Relaxed structures from a DFT study of an adlayer of C2H5 on Ru(10-11)

They can include metastable forms and reference structures, such as a clean host or a free molecule. Learned potentials proposed many of the starting structures, and made any amorphous part.

A slab (C12H30Ru56), relaxed in rev-vdW-DF2 with the first 28 atoms held:
98
Lattice="9.7555 0 0 -4.8777 9.4871 0 0 0 25" pbc="T T F"
Ru 3.493 0 6
Ru 8.371 1.355 6
Ru 3.493 2.711 6
Ru -1.385 4.066 6
Ru 3.493 5.421 6
Ru -1.385 6.777 6
Ru 3.493 8.132 6
Ru 0.866 0 6.343
Ru 5.743 1.355 6.343
Ru 0.866 2.711 6.343
Ru 5.744 4.066 6.343
Ru 0.866 5.421 6.343
Ru 5.744 6.777 6.343
Ru 0.866 8.132 6.343
Ru 7.241 0 8.058
Ru 2.363 1.355 8.058
Ru 7.241 2.711 8.058
Ru 2.363 4.066 8.058
Ru -2.515 5.421 8.058
Ru 2.363 6.777 8.058
Ru -2.515 8.132 8.058
Ru 4.614 0 8.401
Ru -0.264 1.355 8.401
Ru 4.614 2.711 8.401
Ru -0.264 4.066 8.401
Ru 4.614 5.421 8.401
Ru -0.264 6.777 8.401
Ru 4.614 8.132 8.401
Ru 1.212 0.006 10.149
Ru 6.087 4.078 10.106
Ru 6.087 6.79 10.123
Ru 6.117 1.364 10.163
Ru 1.21 2.724 10.159
Ru 1.207 5.418 10.155
Ru 1.23 8.137 10.156
Ru 3.478 1.359 10.498
Ru 8.34 2.728 10.459
Ru 3.478 4.056 10.475
Ru -1.402 5.451 10.509
Ru 3.458 6.774 10.494
Ru -1.369 8.136 10.499
Ru 3.468 9.462 10.499
Ru 0.122 1.364 12.083
Ru 4.988 2.76 12.14
Ru 0.126 4.068 12.144
Ru 5.032 5.413 12.12
Ru 5.038 0.016 12.161
Ru 0.082 6.793 12.203
Ru 5.054 8.165 12.186
Ru 2.362 0.026 12.421
Ru -2.498 6.745 12.446
Ru 7.242 1.361 12.529
Ru 2.391 2.727 12.524
Ru 7.209 4.102 12.454
Ru 2.391 5.412 12.471
Ru 2.412 8.058 12.453
H 4.856 0.371 13.984
C 5.797 1.062 14.099
H 8.293 2.108 14.132
C -1.553 3.244 14.103
H -0.45 3.511 14.11
C -3.845 8.557 14.149
H -1.892 6.18 14.174
C -0.798 6.566 14.159
H -2.879 9.203 14.243
H 5.299 2.057 14.251
C 2.588 6.408 14.339
H -0.318 5.612 14.444
H 2.603 7.557 14.367
C 1.952 2.747 14.642
H 4.744 6.065 14.593
H -3.48 7.592 14.553
H 1.018 2.18 14.773
H -0.316 0.644 14.865
H 1.713 3.796 14.89
H 1.656 6.17 14.875
C 3.793 5.908 15.134
H -1.082 8.537 15.085
C 4.986 9.176 15.201
H 3.7 4.831 15.321
C -0.678 7.544 15.321
H 3.235 1.158 15.439
C 7.587 3.71 15.43
H 4.144 8.509 15.416
H 1.871 9.079 15.405
C 6.369 0.619 15.451
H 6.514 3.475 15.485
C 2.986 2.213 15.627
H 3.93 2.779 15.599
H -2.068 4.795 15.561
H 0.369 7.669 15.622
H 7.199 1.258 15.772
H 3.879 6.409 16.118
H -4.227 9.352 16.149
H 5.596 0.661 16.239
H -1.225 7.168 16.207
H 8.087 3.233 16.293
H 2.602 2.28 16.663

A slab (C12H30Ru56), relaxed in rev-vdW-DF2 with the first 28 atoms held:
98
Lattice="9.7555 0 0 -4.8777 9.4871 0 0 0 25" pbc="T T F"
Ru 3.493 0 6
Ru 8.371 1.355 6
Ru 3.493 2.711 6
Ru -1.385 4.066 6
Ru 3.493 5.421 6
Ru -1.385 6.777 6
Ru 3.493 8.132 6
Ru 0.866 0 6.343
Ru 5.743 1.355 6.343
Ru 0.866 2.711 6.343
Ru 5.744 4.066 6.343
Ru 0.866 5.421 6.343
Ru 5.744 6.777 6.343
Ru 0.866 8.132 6.343
Ru 7.241 0 8.058
Ru 2.363 1.355 8.058
Ru 7.241 2.711 8.058
Ru 2.363 4.066 8.058
Ru -2.515 5.421 8.058
Ru 2.363 6.777 8.058
Ru -2.515 8.132 8.058
Ru 4.614 0 8.401
Ru -0.264 1.355 8.401
Ru 4.614 2.711 8.401
Ru -0.264 4.066 8.401
Ru 4.614 5.421 8.401
Ru -0.264 6.777 8.401
Ru 4.614 8.132 8.401
Ru 6.08 1.355 10.14
Ru 1.209 2.727 10.139
Ru 6.1 4.079 10.137
Ru 1.237 5.437 10.143
Ru 6.092 6.782 10.132
Ru 1.22 8.132 10.126
Ru -3.654 9.48 10.159
Ru 8.342 0.002 10.486
Ru 3.458 1.348 10.484
Ru 8.349 2.722 10.488
Ru 3.47 4.067 10.48
Ru -1.426 5.433 10.508
Ru 3.476 6.79 10.511
Ru -1.389 8.11 10.496
Ru 5.07 0.009 12.122
Ru 0.096 1.352 12.116
Ru 4.995 2.71 12.102
Ru 0.157 4.066 12.142
Ru 5.048 8.151 12.138
Ru 4.979 5.407 12.161
Ru 0.182 6.833 12.159
Ru 2.387 2.661 12.424
Ru 7.258 4.052 12.431
Ru 2.381 0.032 12.482
Ru 7.252 1.399 12.504
Ru -2.492 6.806 12.54
Ru 2.382 5.395 12.558
Ru 2.431 8.24 12.572
H -0.14 4.585 13.872
C 0.76 5.354 13.97
H 0.191 6.371 13.995
C 4.261 5.388 14.131
H 3.121 5.561 14.234
C 2.248 1.214 14.298
H 2.176 2.376 14.301
C 7.331 2.562 14.319
H 7.165 3.71 14.3
H 4.608 6.365 14.49
H -0.276 2.543 14.716
H 4.437 3.291 14.724
C -2.26 6.823 14.689
C 2.782 8.361 14.678
H 1.276 0.961 14.754
H 4.366 1.114 14.785
H 6.402 2.263 14.831
H -1.326 7.403 14.769
H 3.641 9.03 14.834
H -2.009 5.785 14.976
H 3.128 7.358 14.96
C 4.576 4.3 15.144
C 3.397 0.871 15.242
C 8.53 2.338 15.235
H -3.832 8.262 15.252
H 0.715 8.155 15.381
H 6.212 0.32 15.451
H 5.617 4.384 15.486
C 1.092 5.154 15.46
H -1.47 9.289 15.485
H 8.559 1.302 15.601
H 1.559 4.17 15.617
C 1.618 8.755 15.578
C -3.286 7.4 15.666
H 1.78 5.929 15.824
H 3.934 4.377 16.041
H 5.724 6.657 15.977
H -1.272 2.995 16.125
H 0.179 5.2 16.079
H 3.314 1.425 16.197
H -2.79 7.742 16.593
H 1.881 8.61 16.644

A slab (C12H30Ru56), relaxed in rev-vdW-DF2 with the first 28 atoms held:
98
Lattice="9.7555 0 0 -4.8777 9.4871 0 0 0 25" pbc="T T F"
Ru 3.493 0 6
Ru 8.371 1.355 6
Ru 3.493 2.711 6
Ru -1.385 4.066 6
Ru 3.493 5.421 6
Ru -1.385 6.777 6
Ru 3.493 8.132 6
Ru 0.866 0 6.343
Ru 5.743 1.355 6.343
Ru 0.866 2.711 6.343
Ru 5.744 4.066 6.343
Ru 0.866 5.421 6.343
Ru 5.744 6.777 6.343
Ru 0.866 8.132 6.343
Ru 7.241 0 8.058
Ru 2.363 1.355 8.058
Ru 7.241 2.711 8.058
Ru 2.363 4.066 8.058
Ru -2.515 5.421 8.058
Ru 2.363 6.777 8.058
Ru -2.515 8.132 8.058
Ru 4.614 0 8.401
Ru -0.264 1.355 8.401
Ru 4.614 2.711 8.401
Ru -0.264 4.066 8.401
Ru 4.614 5.421 8.401
Ru -0.264 6.777 8.401
Ru 4.614 8.132 8.401
Ru 1.212 0.006 10.149
Ru 6.087 4.078 10.107
Ru 6.087 6.79 10.123
Ru 6.116 1.364 10.162
Ru 1.209 2.724 10.159
Ru 1.207 5.418 10.155
Ru 1.23 8.137 10.156
Ru 3.477 1.36 10.498
Ru 8.34 2.729 10.459
Ru 3.478 4.055 10.477
Ru -1.402 5.451 10.509
Ru 3.459 6.774 10.494
Ru -1.369 8.137 10.499
Ru 3.468 9.461 10.499
Ru 0.122 1.364 12.083
Ru 4.989 2.759 12.142
Ru 0.126 4.068 12.145
Ru 5.032 5.413 12.121
Ru 5.038 0.015 12.16
Ru 0.082 6.794 12.202
Ru 5.053 8.165 12.186
Ru 2.362 0.026 12.421
Ru -2.498 6.746 12.445
Ru 7.242 1.361 12.525
Ru 2.39 2.727 12.524
Ru 7.21 4.104 12.454
Ru 2.392 5.412 12.471
Ru 2.412 8.059 12.454
H 4.853 0.378 13.981
C 5.793 1.071 14.092
H 8.296 2.115 14.13
C -1.546 3.251 14.101
H -0.441 3.514 14.109
C -3.847 8.558 14.149
H 5.292 2.067 14.241
H -1.892 6.188 14.176
C -0.797 6.572 14.159
H -2.882 9.204 14.244
C 2.587 6.41 14.339
H -0.317 5.618 14.443
H 2.601 7.559 14.368
C 1.954 2.747 14.643
H 4.743 6.066 14.593
H -3.481 7.593 14.554
H 1.021 2.179 14.776
H -0.322 0.643 14.864
H 1.714 3.796 14.892
H 1.655 6.171 14.874
C 3.792 5.91 15.134
H -1.085 8.542 15.084
C 4.983 9.177 15.201
H 3.697 4.833 15.32
C -0.675 7.552 15.318
C 6.365 0.636 15.447
H 3.239 1.159 15.441
C 7.595 3.718 15.428
H 4.144 8.507 15.419
H 1.871 9.097 15.403
H 6.52 3.49 15.48
C 2.989 2.214 15.629
H 3.931 2.782 15.602
H -2.054 4.802 15.561
H 0.374 7.683 15.612
H 7.192 1.279 15.767
H 3.877 6.41 16.118
H -4.229 9.356 16.149
H 5.591 0.677 16.234
H -1.214 7.174 16.209
H -1.665 3.237 16.292
H 2.604 2.279 16.665

A slab (C14H35Ru56), relaxed in rev-vdW-DF2 with the first 28 atoms held:
105
Lattice="9.7555 0 0 -4.8777 9.4871 0 0 0 25" pbc="T T F"
Ru 3.493 0 6
Ru 8.371 1.355 6
Ru 3.493 2.711 6
Ru -1.385 4.066 6
Ru 3.493 5.421 6
Ru -1.385 6.777 6
Ru 3.493 8.132 6
Ru 0.866 0 6.343
Ru 5.743 1.355 6.343
Ru 0.866 2.711 6.343
Ru 5.744 4.066 6.343
Ru 0.866 5.421 6.343
Ru 5.744 6.777 6.343
Ru 0.866 8.132 6.343
Ru 7.241 0 8.058
Ru 2.363 1.355 8.058
Ru 7.241 2.711 8.058
Ru 2.363 4.066 8.058
Ru -2.515 5.421 8.058
Ru 2.363 6.777 8.058
Ru -2.515 8.132 8.058
Ru 4.614 0 8.401
Ru -0.264 1.355 8.401
Ru 4.614 2.711 8.401
Ru -0.264 4.066 8.401
Ru 4.614 5.421 8.401
Ru -0.264 6.777 8.401
Ru 4.614 8.132 8.401
Ru 1.197 0.013 10.14
Ru 6.101 1.368 10.136
Ru 1.194 2.734 10.149
Ru 6.093 4.093 10.136
Ru 1.206 5.417 10.146
Ru 6.085 6.778 10.138
Ru 1.217 8.13 10.141
Ru 3.464 1.374 10.491
Ru 8.328 2.728 10.487
Ru 3.497 4.069 10.498
Ru -1.409 5.447 10.519
Ru 3.479 6.753 10.514
Ru -1.388 8.134 10.49
Ru 3.47 9.454 10.477
Ru 5.012 0.003 12.128
Ru 0.102 1.372 12.082
Ru 5.011 2.714 12.125
Ru 0.146 4.079 12.151
Ru 5.061 5.405 12.209
Ru 0.089 6.813 12.174
Ru 5.04 8.181 12.184
Ru 2.352 0.041 12.402
Ru 7.214 1.329 12.431
Ru -2.47 6.806 12.439
Ru 2.387 8.112 12.419
Ru 2.4 2.718 12.502
Ru 2.382 5.446 12.492
Ru 7.282 4.071 12.624
H 4.89 0.369 13.973
C 5.719 1.189 13.982
H 0.055 3.785 13.956
H 5.069 2.111 14.096
H -0.997 2.356 14.095
C -1.06 3.469 14.133
C -0.769 6.759 14.139
C -3.885 8.645 14.134
C 5.531 4.804 14.248
H -1.811 6.286 14.209
H -2.963 9.354 14.218
H 6.34 3.985 14.296
C 2.668 6.604 14.28
H 3.75 6.771 14.317
H 2.182 7.659 14.271
H 4.617 4.196 14.363
H -0.18 5.861 14.378
H -3.459 7.706 14.525
C 2.075 2.65 14.642
H 1.16 2.05 14.762
H 9.319 0.65 14.884
H 1.79 3.688 14.867
H -1.244 8.669 15.096
C 4.931 9.209 15.206
C 6.403 0.974 15.338
C -0.646 7.765 15.27
H 6.911 0.001 15.37
H 0.395 8.075 15.423
H 4.131 8.49 15.431
H 3.417 1.158 15.534
H 7.164 1.736 15.529
C 5.72 5.599 15.543
C -1.214 3.848 15.617
C 2.231 6.033 15.633
H -3.053 6.078 15.637
C 3.082 2.193 15.691
H 3.981 2.828 15.731
H 1.181 5.717 15.673
H 4.96 6.381 15.665
H -1.138 4.926 15.8
H 2.851 5.158 15.88
H 7.57 3.526 16.017
H -4.279 9.41 16.148
H 5.676 1.011 16.169
H -0.429 3.355 16.216
H -0.992 7.328 16.229
H 5.616 4.924 16.413
H 2.38 6.771 16.443
H 2.625 2.234 16.699

A slab (C14H35Ru56), relaxed in rev-vdW-DF2 with the first 28 atoms held:
105
Lattice="9.7555 0 0 -4.8777 9.4871 0 0 0 25" pbc="T T F"
Ru 3.493 0 6
Ru 8.371 1.355 6
Ru 3.493 2.711 6
Ru -1.385 4.066 6
Ru 3.493 5.421 6
Ru -1.385 6.777 6
Ru 3.493 8.132 6
Ru 0.866 0 6.343
Ru 5.743 1.355 6.343
Ru 0.866 2.711 6.343
Ru 5.744 4.066 6.343
Ru 0.866 5.421 6.343
Ru 5.744 6.777 6.343
Ru 0.866 8.132 6.343
Ru 7.241 0 8.058
Ru 2.363 1.355 8.058
Ru 7.241 2.711 8.058
Ru 2.363 4.066 8.058
Ru -2.515 5.421 8.058
Ru 2.363 6.777 8.058
Ru -2.515 8.132 8.058
Ru 4.614 0 8.401
Ru -0.264 1.355 8.401
Ru 4.614 2.711 8.401
Ru -0.264 4.066 8.401
Ru 4.614 5.421 8.401
Ru -0.264 6.777 8.401
Ru 4.614 8.132 8.401
Ru 1.2 0.015 10.142
Ru 1.197 2.731 10.144
Ru 6.102 4.099 10.13
Ru 6.079 6.78 10.101
Ru 6.099 1.363 10.153
Ru 1.197 5.414 10.16
Ru 1.209 8.125 10.153
Ru 3.473 1.367 10.49
Ru 8.328 2.72 10.479
Ru 3.485 4.077 10.477
Ru -1.427 5.45 10.53
Ru 3.488 6.752 10.511
Ru -1.399 8.133 10.508
Ru 3.454 9.457 10.479
Ru 0.119 1.362 12.08
Ru 4.991 2.727 12.095
Ru 0.143 4.061 12.141
Ru 5.063 8.165 12.142
Ru 5.028 0.007 12.152
Ru 5.081 5.415 12.183
Ru 0.114 6.787 12.162
Ru 2.372 0.047 12.407
Ru 2.403 8.09 12.417
Ru 7.215 1.317 12.487
Ru 2.41 2.709 12.498
Ru 2.393 5.411 12.478
Ru 7.27 4.062 12.573
Ru -2.435 6.819 12.583
H -1.021 2.047 13.808
H -0.014 3.556 13.896
H 4.886 0.37 13.998
C -1.13 3.19 13.979
H 0.14 6.557 13.982
C 5.854 1.005 14.133
C -3.818 8.487 14.059
H 6.334 3.872 14.216
C 5.517 4.681 14.19
C -1.003 6.671 14.205
H -2.889 9.18 14.2
H 5.393 1.99 14.35
H 4.608 4.056 14.278
C 2.691 6.524 14.275
H 3.78 6.604 14.347
H 2.317 7.617 14.273
H -3.379 7.491 14.353
C 2.06 2.565 14.633
H -1.203 5.657 14.567
H 1.194 1.891 14.724
H 1.691 3.572 14.88
H -0.226 0.46 15.034
H -0.967 8.689 15.074
C 5.06 8.947 15.231
C 6.448 0.478 15.448
C -1.044 7.642 15.386
H 4.206 8.277 15.386
H 1.659 8.873 15.446
H 3.465 1.133 15.518
C -1.332 3.332 15.5
C 5.723 5.416 15.518
H 1.093 5.641 15.537
H 7.448 0.883 15.643
H 6.731 5.834 15.615
C 2.146 5.951 15.588
C 3.087 2.153 15.68
H 3.96 2.823 15.72
H 5.005 6.232 15.672
H 7.414 3.022 15.804
H -1.189 4.369 15.838
H 2.735 5.067 15.873
H -1.98 7.541 15.957
H -0.604 2.714 16.053
H -0.219 7.444 16.093
H -4.116 8.991 16.172
H 5.803 0.755 16.302
H 5.586 4.715 16.362
H 2.24 6.68 16.416
H 2.63 2.169 16.69

A slab (C14H35Ru56), relaxed in rev-vdW-DF2 with the first 28 atoms held:
105
Lattice="9.7555 0 0 -4.8777 9.4871 0 0 0 25" pbc="T T F"
Ru 3.493 0 6
Ru 8.371 1.355 6
Ru 3.493 2.711 6
Ru -1.385 4.066 6
Ru 3.493 5.421 6
Ru -1.385 6.777 6
Ru 3.493 8.132 6
Ru 0.866 0 6.343
Ru 5.743 1.355 6.343
Ru 0.866 2.711 6.343
Ru 5.744 4.066 6.343
Ru 0.866 5.421 6.343
Ru 5.744 6.777 6.343
Ru 0.866 8.132 6.343
Ru 7.241 0 8.058
Ru 2.363 1.355 8.058
Ru 7.241 2.711 8.058
Ru 2.363 4.066 8.058
Ru -2.515 5.421 8.058
Ru 2.363 6.777 8.058
Ru -2.515 8.132 8.058
Ru 4.614 0 8.401
Ru -0.264 1.355 8.401
Ru 4.614 2.711 8.401
Ru -0.264 4.066 8.401
Ru 4.614 5.421 8.401
Ru -0.264 6.777 8.401
Ru 4.614 8.132 8.401
Ru 6.08 1.34 10.148
Ru 1.22 2.727 10.136
Ru 1.222 5.446 10.142
Ru 1.216 8.131 10.081
Ru 6.072 4.088 10.166
Ru 6.079 6.773 10.195
Ru -3.665 9.476 10.153
Ru 8.338 0.007 10.512
Ru 3.452 1.345 10.461
Ru 8.333 2.731 10.483
Ru 3.463 4.08 10.467
Ru -1.398 5.44 10.485
Ru 3.456 6.79 10.537
Ru -1.382 8.147 10.484
Ru 0.16 1.364 12.131
Ru 4.969 2.685 12.082
Ru 0.126 4.109 12.12
Ru 0.183 6.808 12.147
Ru 5.036 0.013 12.166
Ru 4.971 5.396 12.182
Ru 5.038 8.152 12.174
Ru 7.26 1.404 12.421
Ru 2.323 2.718 12.432
Ru -2.456 9.474 12.427
Ru 7.263 4.037 12.478
Ru -2.473 6.776 12.508
Ru 2.458 8.25 12.571
Ru 2.344 5.476 12.655
H 0.011 1.69 13.968
C 0.899 2.447 14.038
H 4.773 4.741 13.957
H 0.113 7.017 13.953
H 5.016 8.466 13.975
C 4.312 0.619 14.07
H 4.242 1.733 14.114
H 0.361 3.427 14.146
H 3.211 0.313 14.206
C 3.645 4.801 14.243
C 1.052 6.328 14.206
C 3.888 8.202 14.193
H 7.31 1.76 14.291
C 7.305 2.917 14.337
H 3.442 3.708 14.264
H 3.925 7.15 14.476
C -2.848 6.557 14.597
H 1.724 7.105 14.622
H -1.423 3.124 14.677
H 5.873 6.206 14.678
H -2.206 5.697 14.839
H -0.439 4.98 15.058
C 5.026 0.162 15.338
H 8.553 0.611 15.314
H 5.315 2.973 15.292
H 6.021 0.617 15.387
C 1.476 2.114 15.422
C 0.469 5.513 15.368
H -3.188 8.569 15.384
H 0.291 8.562 15.376
H 1.808 1.069 15.473
C 6.362 3.222 15.502
C 3.659 9.012 15.471
C -2.62 7.658 15.619
H 2.339 2.746 15.674
C 3.644 5.301 15.708
H -1.565 7.935 15.702
H 6.407 4.288 15.763
H 1.18 4.776 15.756
H 2.928 6.107 15.912
H 2.69 8.751 15.921
H 4.632 5.675 16.014
H 4.474 0.465 16.248
H 0.715 2.26 16.211
H 0.185 6.172 16.209
H 4.433 8.771 16.223
H 6.661 2.656 16.403
H 3.404 4.476 16.398
H -2.949 7.326 16.625

A slab (C14H35Ru56), relaxed in rev-vdW-DF2 with the first 28 atoms held:
105
Lattice="9.7555 0 0 -4.8777 9.4871 0 0 0 25" pbc="T T F"
Ru 3.493 0 6
Ru 8.371 1.355 6
Ru 3.493 2.711 6
Ru -1.385 4.066 6
Ru 3.493 5.421 6
Ru -1.385 6.777 6
Ru 3.493 8.132 6
Ru 0.866 0 6.343
Ru 5.743 1.355 6.343
Ru 0.866 2.711 6.343
Ru 5.744 4.066 6.343
Ru 0.866 5.421 6.343
Ru 5.744 6.777 6.343
Ru 0.866 8.132 6.343
Ru 7.241 0 8.058
Ru 2.363 1.355 8.058
Ru 7.241 2.711 8.058
Ru 2.363 4.066 8.058
Ru -2.515 5.421 8.058
Ru 2.363 6.777 8.058
Ru -2.515 8.132 8.058
Ru 4.614 0 8.401
Ru -0.264 1.355 8.401
Ru 4.614 2.711 8.401
Ru -0.264 4.066 8.401
Ru 4.614 5.421 8.401
Ru -0.264 6.777 8.401
Ru 4.614 8.132 8.401
Ru 1.201 0.016 10.145
Ru 1.187 2.732 10.118
Ru 6.101 4.091 10.128
Ru 1.207 5.413 10.147
Ru 6.09 6.782 10.136
Ru 1.22 8.128 10.138
Ru 6.105 1.364 10.15
Ru 3.464 1.37 10.498
Ru 8.338 2.724 10.489
Ru 3.492 4.07 10.487
Ru -1.405 5.445 10.522
Ru 3.48 6.756 10.503
Ru -1.375 8.132 10.498
Ru 3.464 9.462 10.483
Ru 5.027 0.005 12.149
Ru 0.145 1.374 12.082
Ru 5.008 2.716 12.1
Ru 0.169 4.057 12.169
Ru 5.055 5.409 12.184
Ru 0.09 6.8 12.191
Ru 5.042 8.175 12.173
Ru 2.361 0.032 12.405
Ru -2.47 6.801 12.435
Ru 2.389 8.092 12.414
Ru 7.227 1.325 12.466
Ru 2.424 2.719 12.545
Ru 2.371 5.42 12.486
Ru 7.273 4.072 12.574
H 4.958 0.336 14.013
H -1.082 2.191 13.996
H 0.022 3.578 13.962
C 5.839 1.089 14.094
C -1.123 3.321 14.064
C -3.88 8.555 14.13
H 6.326 3.982 14.242
C 5.555 4.828 14.209
H -1.82 6.222 14.198
C -0.775 6.686 14.154
H -3.005 9.303 14.232
H 5.289 2.045 14.255
H 4.621 4.249 14.291
C 2.686 6.565 14.256
H 3.77 6.713 14.277
H 2.213 7.623 14.263
H -0.203 5.777 14.401
H -3.414 7.62 14.486
C 2.839 2.395 14.639
H 3.289 1.393 14.729
H 9.26 0.458 14.926
H 3.634 3.101 14.936
H -1.216 8.622 15.092
C 4.907 9.028 15.22
C -0.666 7.691 15.289
C 6.481 0.729 15.441
H 0.868 1.858 15.394
H 4.137 8.273 15.413
H 2.035 9.208 15.433
C -1.397 3.666 15.538
C 5.733 5.576 15.534
H 0.379 7.956 15.486
C 1.704 2.518 15.641
C 2.259 5.975 15.6
H 7.292 1.419 15.697
H 1.317 3.541 15.694
H -1.242 4.731 15.749
H 1.196 5.713 15.657
H -3.039 6.045 15.662
H 4.975 6.356 15.671
H 7.326 3.426 15.822
H 2.842 5.065 15.801
H -0.736 3.098 16.211
H -1.069 7.268 16.231
H -4.316 9.212 16.171
H 5.734 0.778 16.254
H 5.609 4.871 16.375
H 2.466 6.68 16.428
H 2.047 2.248 16.66

A slab (C16H40Ru56), relaxed in rev-vdW-DF2 with the first 28 atoms held:
112
Lattice="9.7555 0 0 -4.8777 9.4871 0 0 0 25" pbc="T T F"
Ru 3.493 0 6
Ru 8.371 1.355 6
Ru 3.493 2.711 6
Ru -1.385 4.066 6
Ru 3.493 5.421 6
Ru -1.385 6.777 6
Ru 3.493 8.132 6
Ru 0.866 0 6.343
Ru 5.743 1.355 6.343
Ru 0.866 2.711 6.343
Ru 5.744 4.066 6.343
Ru 0.866 5.421 6.343
Ru 5.744 6.777 6.343
Ru 0.866 8.132 6.343
Ru 7.241 0 8.058
Ru 2.363 1.355 8.058
Ru 7.241 2.711 8.058
Ru 2.363 4.066 8.058
Ru -2.515 5.421 8.058
Ru 2.363 6.777 8.058
Ru -2.515 8.132 8.058
Ru 4.614 0 8.401
Ru -0.264 1.355 8.401
Ru 4.614 2.711 8.401
Ru -0.264 4.066 8.401
Ru 4.614 5.421 8.401
Ru -0.264 6.777 8.401
Ru 4.614 8.132 8.401
Ru 1.211 0.018 10.14
Ru 6.121 4.083 10.134
Ru 6.096 6.768 10.126
Ru 1.202 8.115 10.13
Ru 6.077 1.365 10.15
Ru 1.22 2.733 10.175
Ru 1.226 5.436 10.167
Ru 3.466 1.379 10.482
Ru 8.345 2.691 10.479
Ru 3.457 4.077 10.478
Ru -1.387 5.422 10.489
Ru 3.497 6.782 10.48
Ru -1.422 8.122 10.485
Ru 3.469 9.483 10.47
Ru 0.108 1.373 12.132
Ru 5.03 2.7 12.133
Ru 0.083 4.042 12.147
Ru 5.067 5.446 12.135
Ru 5.037 8.14 12.114
Ru 0.138 9.474 12.086
Ru 0.076 6.766 12.18
Ru 2.406 0.068 12.39
Ru 2.373 8.112 12.38
Ru 7.23 1.267 12.462
Ru 7.249 4.063 12.521
Ru 2.407 2.701 12.625
Ru 2.399 5.454 12.591
Ru -2.504 6.896 12.658
H 5.001 8.311 13.947
H 3.314 0.238 14.049
H -0.382 2.178 13.993
H 7.956 3.1 13.986
H 4.958 3.218 13.979
C -0.657 3.288 14.031
C 5.713 4.092 14
H 5.001 5.001 13.997
H 0.024 6.437 14.02
H 3.106 8.031 14.106
C -3.747 7.774 14.216
C 2.87 1.282 14.287
H 1.75 3.203 14.264
C 2.272 4.229 14.338
C -1.077 6.753 14.253
C 2.738 6.947 14.258
H 3.716 6.47 14.353
H 1.128 9.331 14.405
C 6.573 0.792 14.469
H 1.346 4.788 14.522
H -3.163 8.664 14.466
H 3.832 1.722 14.599
H -1.455 5.787 14.61
H 5.823 1.54 14.771
H 0.902 0.988 15.247
H -0.311 8.579 15.196
H 3.517 9.398 15.347
C 6.265 4.051 15.432
C -0.957 7.724 15.422
C 1.955 1.169 15.509
C -0.371 3.714 15.486
H 5.026 6.255 15.496
C 7.621 0.658 15.577
H 6.686 3.064 15.643
C 3.083 4.192 15.623
H -0.278 4.8 15.619
H 7.054 4.796 15.57
C 2.046 6.991 15.617
C 5.67 7.132 15.566
H 3.742 3.32 15.683
H 1.465 7.905 15.735
H -1.917 8.133 15.734
H 8.152 1.595 15.767
H 3.701 5.08 15.77
H 1.37 6.15 15.812
H 0.546 3.261 15.866
H 2.005 2.074 16.124
H -3.181 6.81 16.095
H 2.276 0.351 16.177
H -1.165 3.387 16.17
H 5.502 4.243 16.198
H 5.154 7.861 16.218
H -0.538 7.222 16.311
H 2.797 6.991 16.427
H 7.15 0.36 16.533
H 2.413 4.15 16.503

A slab (C16H40Ru56), relaxed in rev-vdW-DF2 with the first 28 atoms held:
112
Lattice="9.7555 0 0 -4.8777 9.4871 0 0 0 25" pbc="T T F"
Ru 3.493 0 6
Ru 8.371 1.355 6
Ru 3.493 2.711 6
Ru -1.385 4.066 6
Ru 3.493 5.421 6
Ru -1.385 6.777 6
Ru 3.493 8.132 6
Ru 0.866 0 6.343
Ru 5.743 1.355 6.343
Ru 0.866 2.711 6.343
Ru 5.744 4.066 6.343
Ru 0.866 5.421 6.343
Ru 5.744 6.777 6.343
Ru 0.866 8.132 6.343
Ru 7.241 0 8.058
Ru 2.363 1.355 8.058
Ru 7.241 2.711 8.058
Ru 2.363 4.066 8.058
Ru -2.515 5.421 8.058
Ru 2.363 6.777 8.058
Ru -2.515 8.132 8.058
Ru 4.614 0 8.401
Ru -0.264 1.355 8.401
Ru 4.614 2.711 8.401
Ru -0.264 4.066 8.401
Ru 4.614 5.421 8.401
Ru -0.264 6.777 8.401
Ru 4.614 8.132 8.401
Ru 1.224 0.019 10.131
Ru 1.216 2.712 10.117
Ru 1.22 5.42 10.092
Ru 1.207 8.115 10.133
Ru 6.101 1.366 10.191
Ru 6.077 4.069 10.155
Ru 6.089 6.767 10.175
Ru 8.325 0.009 10.466
Ru 3.493 1.374 10.454
Ru -1.388 2.735 10.466
Ru 3.439 4.075 10.521
Ru -1.398 5.438 10.513
Ru 3.468 6.788 10.525
Ru -1.43 8.129 10.456
Ru 0.148 1.383 12.13
Ru 0.199 4.074 12.083
Ru 5.027 5.429 12.149
Ru 0.135 6.806 12.142
Ru 5.06 8.13 12.128
Ru 0.097 9.477 12.077
Ru 4.983 2.677 12.161
Ru 2.328 0.051 12.423
Ru 7.276 4.007 12.409
Ru 2.391 8.18 12.394
Ru 2.434 5.488 12.627
Ru -2.452 6.707 12.643
Ru 7.275 1.326 12.695
Ru 2.407 2.758 12.673
H 0.109 4.251 13.85
C 0.802 0.007 13.928
H -0.012 0.829 13.946
H 5.096 2.81 13.93
C -0.524 7.688 13.925
H -0.35 8.825 13.882
H -1.686 7.767 14.013
H 5.029 8.534 13.979
H -1.615 3.714 14.085
C 1.247 3.946 14.057
C 3.942 2.722 14.219
H 1.657 5.034 14.212
H 4.699 5.672 14.161
H 1.897 8.365 14.177
C 3.655 6.059 14.34
H 3.769 7.144 14.257
C 7.733 2.686 14.361
C 2.169 9.468 14.393
H -1.047 2.215 14.547
H 6.337 4.928 14.475
C -2.784 5.815 14.608
H 6.052 0.332 14.703
H 3.839 3.718 14.654
H -1.776 5.429 14.813
H 3.863 0.674 14.998
C 1.411 0.118 15.322
C 4.012 1.698 15.348
C -0.025 7.269 15.309
H 1.069 7.258 15.348
H -2.576 8.985 15.439
H 1.703 1.152 15.483
C 1.039 3.535 15.527
H 0.45 2.614 15.594
H 6.1 3.438 15.648
H -0.362 6.257 15.57
H 3.757 8.516 15.564
C 3.047 9.346 15.645
C 7.048 2.891 15.712
H 5.612 7.16 15.694
C 3.313 5.747 15.809
H 8.507 0.758 15.878
H 4.979 1.73 15.865
C -3.258 6.54 15.861
H 1.994 3.375 16.037
H 2.242 5.854 16.027
H 3.263 1.902 16.124
H 0.49 4.309 16.093
H 3.61 4.739 16.13
H -0.373 7.953 16.105
H -4.171 9.323 16.12
H 6.856 1.949 16.236
H -2.476 7.182 16.286
H 7.707 3.487 16.371
H 3.836 6.447 16.479
H 2.419 9.133 16.53
H 6.236 5.801 16.642
